Relaxed point defects in Li2InGaTe4 (I-4)

Each is one defect in a periodic cell, named by the atoms that it adds and removes. Nearby atoms may have rearranged, and its site needn't be the most stable one. Unless it was free, the lattice is the bulk crystal's, which may come from another functional.

One Te vacancy (Ga6In6Li12Te23, charge +2), relaxed in r2SCAN+rVV10:
47
Lattice="-9.5813 3.1938 -6.0922 -3.1938 9.5813 6.0922 3.1938 9.5813 -6.0922" pbc="T T T"
Li -6.459 9.509 -9.27
Li -6.584 16.155 -9.006
Ga -2.849 12.263 -8.721
Te -8.191 8.012 -7.698
Te -4.829 11.095 -7.665
Te -8.06 14.313 -7.707
In -6.036 6.871 -6.517
In -6.434 19.073 -6.106
Li -3.198 9.561 -6.022
In -6.382 12.836 -6.044
In 0.057 12.785 -6.012
Te 1.553 8.083 -4.5
Te -7.962 11.118 -4.52
Te -1.566 11.106 -4.498
Te -4.731 14.443 -4.504
Te -7.953 17.393 -4.508
Te -4.803 8.054 -4.39
Li -9.626 12.76 -3.08
Ga -6.306 15.942 -3.079
Li -3.163 6.272 -3.042
Ga -6.425 9.648 -3.027
Ga -0.038 9.558 -3.046
Li -3.175 12.751 -3.001
Ga -0.027 16.009 -3.031
Li -3.18 19.13 -3.03
Te -1.519 1.652 -1.588
Te -4.91 4.698 -1.556
Te -7.876 7.993 -1.608
Te -1.58 8.012 -1.617
Te -11.235 11.157 -1.563
Te -4.919 11.19 -1.562
Te -7.908 14.388 -1.641
Te -1.495 14.408 -1.59
Te -4.906 17.549 -1.566
Li -0.152 19.055 -0.122
Li -6.391 6.4 0.002
Li -0.041 6.501 -0.005
In -3.233 9.588 -0.011
Li -0.002 12.752 -0.05
Li -6.375 12.856 0.013
In -3.179 15.977 -0.025
Te -7.993 11.228 1.513
Te -1.606 11.245 1.544
Te -1.619 4.976 1.567
Te -4.784 7.901 1.582
Te -4.732 14.286 1.57
Ga -3.191 12.716 2.971

One Te vacancy (Ga6In6Li12Te23, charge -2), relaxed in r2SCAN+rVV10:
47
Lattice="-9.5813 3.1938 -6.0922 -3.1938 9.5813 6.0922 3.1938 9.5813 -6.0922" pbc="T T T"
Li -6.326 9.62 -9.131
Te -8.039 8.044 -7.741
Te -7.946 14.291 -7.694
Te -4.647 11.106 -7.577
Li -9.558 9.581 -6.127
In -6.346 12.606 -6.054
Li -9.501 15.937 -6.129
Li -9.26 3.491 -5.953
In -7.1 5.818 -5.952
Li -3.297 9.359 -5.986
Te -5.121 7.794 -4.642
Te 1.672 8.166 -4.587
Te -1.543 11.053 -4.547
Te -4.815 14.431 -4.529
Te -7.921 17.457 -4.511
Te -8.003 11.063 -4.415
Ga -6.952 3.593 -3.217
Li -9.443 6.301 -3.098
Li -3.282 6.434 -3.108
Ga -6.352 9.452 -3.102
Ga 0.056 9.59 -3.075
Li -3.173 12.758 -3.079
Li -9.526 12.854 -2.975
Ga -6.396 15.906 -3.007
Te -1.411 1.674 -1.569
Te -4.851 4.735 -1.646
Te -1.492 8.016 -1.632
Te -4.875 11.097 -1.633
Te -1.46 14.404 -1.602
Te -4.83 17.569 -1.64
Te -7.859 7.942 -1.545
Te -11.198 11.169 -1.503
Te -7.927 14.478 -1.484
Li -6.474 12.69 -0.059
In -3.198 3.239 -0.048
Li -6.256 6.326 0.013
In -3.138 9.616 -0.016
In -3.146 16.02 -0.038
In -9.468 9.579 0.075
Te -4.79 14.32 1.474
Te -1.559 4.855 1.622
Te -4.695 7.933 1.616
Te -1.613 11.326 1.589
Te -8.163 11.411 1.657
Li -6.392 9.729 3.003
Ga -3.194 12.938 3.032
Ga -3.111 6.425 3.082

One Te vacancy (Ga6In6Li12Te23, charge -1, atomic moments summing to 0.6 μB), relaxed in r2SCAN+rVV10:
47
Lattice="-9.5813 3.1938 -6.0922 -3.1938 9.5813 6.0922 3.1938 9.5813 -6.0922" pbc="T T T"
Li -6.388 12.74 -12.152
Li -6.508 16.108 -9.074
Li -6.364 9.51 -8.984
Te -4.671 11.345 -7.82
Te -8.063 14.35 -7.698
Te -7.991 7.804 -7.537
Li -9.505 9.566 -6.156
Li -3.319 9.568 -6.181
In -6.348 12.734 -6.129
Li -9.571 15.972 -6.078
In -6.734 5.79 -5.679
Te -4.946 7.944 -4.649
Te -1.588 11.065 -4.57
Te -7.932 11.084 -4.512
Te -4.814 14.469 -4.532
Te -7.938 17.465 -4.484
Te 1.594 8.031 -4.448
Ga -6.579 3.596 -3.412
Li -3.2 6.469 -3.115
Ga -6.317 9.523 -3.122
Ga -0.012 9.595 -3.069
Li -3.17 12.789 -3.093
Li -9.496 12.8 -3.022
Ga -6.408 15.907 -2.995
Te -4.84 4.821 -1.672
Te -7.848 7.98 -1.61
Te -1.488 8.008 -1.594
Te -4.825 11.12 -1.642
Te -11.202 11.162 -1.553
Te -1.493 14.413 -1.586
Te -4.865 17.539 -1.593
Te -1.479 1.633 -1.533
Te -7.889 14.379 -1.489
In -3.243 3.236 -0.055
Li -6.307 6.372 -0.013
In -9.509 9.556 0.035
In -3.157 9.596 0
Li -6.354 12.692 -0.049
In -3.202 15.969 0.011
Te -1.645 4.938 1.543
Te -4.763 7.951 1.613
Te -8.039 11.327 1.584
Te -1.603 11.269 1.616
Te -4.759 14.257 1.586
Ga -3.186 6.438 3.067
Li -6.412 9.658 3.069
Ga -3.154 12.824 3.102

One Te vacancy (Ga6In6Li12Te23, charge +1, atomic moments summing to 0.5 μB), relaxed in r2SCAN+rVV10:
47
Lattice="-9.5813 3.1938 -6.0922 -3.1938 9.5813 6.0922 3.1938 9.5813 -6.0922" pbc="T T T"
Li -6.627 9.438 -9.234
Li -6.525 16.146 -9.049
Ga -2.879 12.241 -8.726
Te -4.824 11 -7.665
Te -8.016 14.31 -7.714
Te -8.289 7.941 -7.579
In -5.584 7.382 -7.059
In -6.36 12.766 -6.068
Li -9.566 15.921 -6.112
In -6.483 19.034 -6.096
In 0.019 12.74 -6.026
Li -3.24 9.415 -5.913
Te -4.66 14.396 -4.588
Te 1.556 8.11 -4.529
Te -7.956 11.118 -4.497
Te -1.602 11.074 -4.484
Te -7.952 17.361 -4.439
Te -4.94 7.925 -4.342
Li -9.616 12.79 -3.085
Ga -6.284 15.771 -3.102
Li -3.241 19.098 -3.069
Li -3.155 6.342 -3.032
Ga -6.382 9.635 -3.034
Ga -0.031 9.564 -3.035
Li -3.18 12.738 -2.973
Ga -0.04 15.985 -3.038
Te -1.59 1.63 -1.647
Te -4.902 4.676 -1.588
Te -7.888 8.021 -1.592
Te -1.555 8.034 -1.567
Te -11.244 11.137 -1.585
Te -7.915 14.359 -1.638
Te -1.494 14.395 -1.563
Te -4.931 17.488 -1.611
Te -4.945 11.216 -1.526
Li -0.155 19.09 -0.179
Li -6.365 6.41 -0.06
Li -0.037 6.504 0.028
In -3.239 9.624 -0.003
Li -6.43 12.871 0.023
In -3.201 15.98 -0.024
Te -8.039 11.216 1.491
Te -1.647 4.941 1.557
Te -4.786 7.891 1.567
Te -1.649 11.279 1.58
Te -4.787 14.311 1.552
Ga -3.233 12.791 3.001

One Te vacancy (Ga12In12Li24Te47), relaxed in r2SCAN+rVV10:
95
Lattice="-9.5813 -9.5813 -6.0922 9.5813 -9.5813 -6.0922 6.3876 -6.3876 12.1844" pbc="T T T"
Li -0.189 -15.799 -9.087
Te 1.781 -20.363 -8.009
Te 1.708 -14.43 -7.69
Te -4.704 -14.345 -7.65
In 0.052 -19.123 -6.195
Li 3.244 -16.005 -6.085
In -6.361 -12.753 -6.052
In 0.017 -12.832 -6.104
In 6.391 -12.795 -6.093
Li -3.063 -9.68 -6.113
Li 9.442 -9.685 -6.101
Te 4.864 -20.892 -4.459
Te 1.58 -17.487 -4.508
Te -1.576 -14.476 -4.5
Te 4.843 -14.485 -4.49
Te 1.588 -11.122 -4.536
Te -4.786 -11.035 -4.519
Te -1.529 -8.088 -4.521
Te 4.744 -8.094 -4.5
Te 7.919 -11.122 -4.433
Ga -6.299 -9.098 -3.467
Ga 0.017 -9.61 -3.054
Li 3.218 -19.177 -3.049
Ga 0.005 -15.978 -3.037
Ga 6.416 -16.004 -3.026
Li -3.211 -12.769 -3.033
Li 3.203 -12.798 -3.035
Li 9.645 -12.729 -2.974
Ga 6.319 -9.582 -3.027
Li 3.177 -6.407 -2.978
Li -3.069 -6.306 -3.047
Te -1.52 -17.555 -1.594
Te 4.902 -17.563 -1.553
Te 1.514 -14.413 -1.568
Te 7.915 -14.415 -1.571
Te -1.491 -11.183 -1.585
Te 7.858 -7.983 -1.625
Te -4.76 -7.915 -1.623
Te 4.854 -11.167 -1.536
Te 1.495 -8.052 -1.545
Te -1.425 -4.763 -1.517
Li -6.415 -12.555 -0.19
Li 6.486 -19.246 -0.054
In 3.196 -15.995 0.023
In 9.612 -15.983 0.008
Li -0.006 -12.806 0.039
Li 6.372 -12.813 0.025
In -3.188 -9.604 -0.004
Li 6.37 -6.393 0.021
In 3.145 -9.631 0.072
Li 0.004 -6.457 0.102
Te 4.697 -20.635 1.504
Te 11.21 -14.203 1.463
Te 8.062 -11.249 1.481
Te 1.588 -17.665 1.588
Te 8.05 -17.688 1.58
Te -1.631 -14.332 1.617
Te 4.726 -14.297 1.633
Te 4.757 -7.924 1.596
Te 1.638 -4.872 1.611
Te 1.573 -11.303 1.686
Te -1.589 -8.02 1.691
Ga 9.613 -19.252 3.018
Ga 3.16 -19.167 3.043
Li 6.423 -15.981 3.007
Li 12.726 -15.982 2.968
Ga 9.613 -12.761 2.971
Li 6.421 -9.621 3.007
Li 0.042 -15.958 3.08
Ga 3.195 -6.409 3.066
Ga -3.17 -12.851 3.153
Ga 3.148 -12.82 3.151
Li -0.093 -9.8 3.321
Te 4.771 -17.651 4.449
Te 8.11 -14.331 4.449
Te 11.092 -17.645 4.473
Te 14.381 -14.427 4.529
Te 4.737 -11.224 4.506
Te 11.079 -11.202 4.487
Te 1.696 -7.997 4.526
Te 4.692 -4.822 4.524
Te 1.72 -14.46 4.626
Te -1.598 -11.659 4.884
Li 9.575 -16.002 6.038
In 6.439 -12.782 6.089
In 12.707 -12.812 6.086
Li 3.179 -9.673 6.102
Li 9.569 -9.597 6.083
In 6.378 -6.409 6.101
In -0.031 -13.436 6.663
Te 1.519 -11.235 7.647
Te 7.989 -11.095 7.713
Te 4.815 -8.12 7.678
Ga 6.414 -9.568 9.167
Te 7.921 -7.972 10.644
